Relaxed crystal structures

MgCdGe2As4 (I-4), relaxed in r2SCAN:
{"group": "I-4", "cell": {"a": 5.969, "c": 11.198}, "sites": [["Mg", "2a", 0, 0, 0], ["Cd", "2c", 0, 0.5, 0.25], ["Ge", "2b", 0, 0, 0.5], ["Ge", "2d", 0, 0.5, 0.75], ["As", "8g", 0.223, 0.2533, 0.6232]]}

Na3PdAs3 (C2/m), relaxed in r2SCAN:
{"group": "C2/m", "cell": {"a": 10.569, "b": 4.431, "c": 13.506, "beta": 110.82}, "sites": [["Na", "4i", 0.0225, 0, 0.3722], ["Na", "4i", 0.1016, 0, 0.9189], ["Na", "4i", 0.2441, 0, 0.2279], ["Pd", "4i", 0.2532, 0, 0.5924], ["As", "4i", 0.3756, 0, 0.4602], ["As", "4i", 0.3929, 0, 0.9235], ["As", "4i", 0.4581, 0, 0.7668]]}

Na3PdAs3 (Pnma), relaxed in r2SCAN:
{"group": "Pnma", "cell": {"a": 5.912, "b": 9.673, "c": 11.255}, "sites": [["Na", "4c", 0.1277, 0.25, 0.1376], ["Na", "8d", 0.222, 0.5497, 0.4003], ["Pd", "4c", 0.0269, 0.25, 0.7633], ["As", "4c", 0.1282, 0.25, 0.4615], ["As", "8d", 0.2296, 0.5926, 0.1292]]}
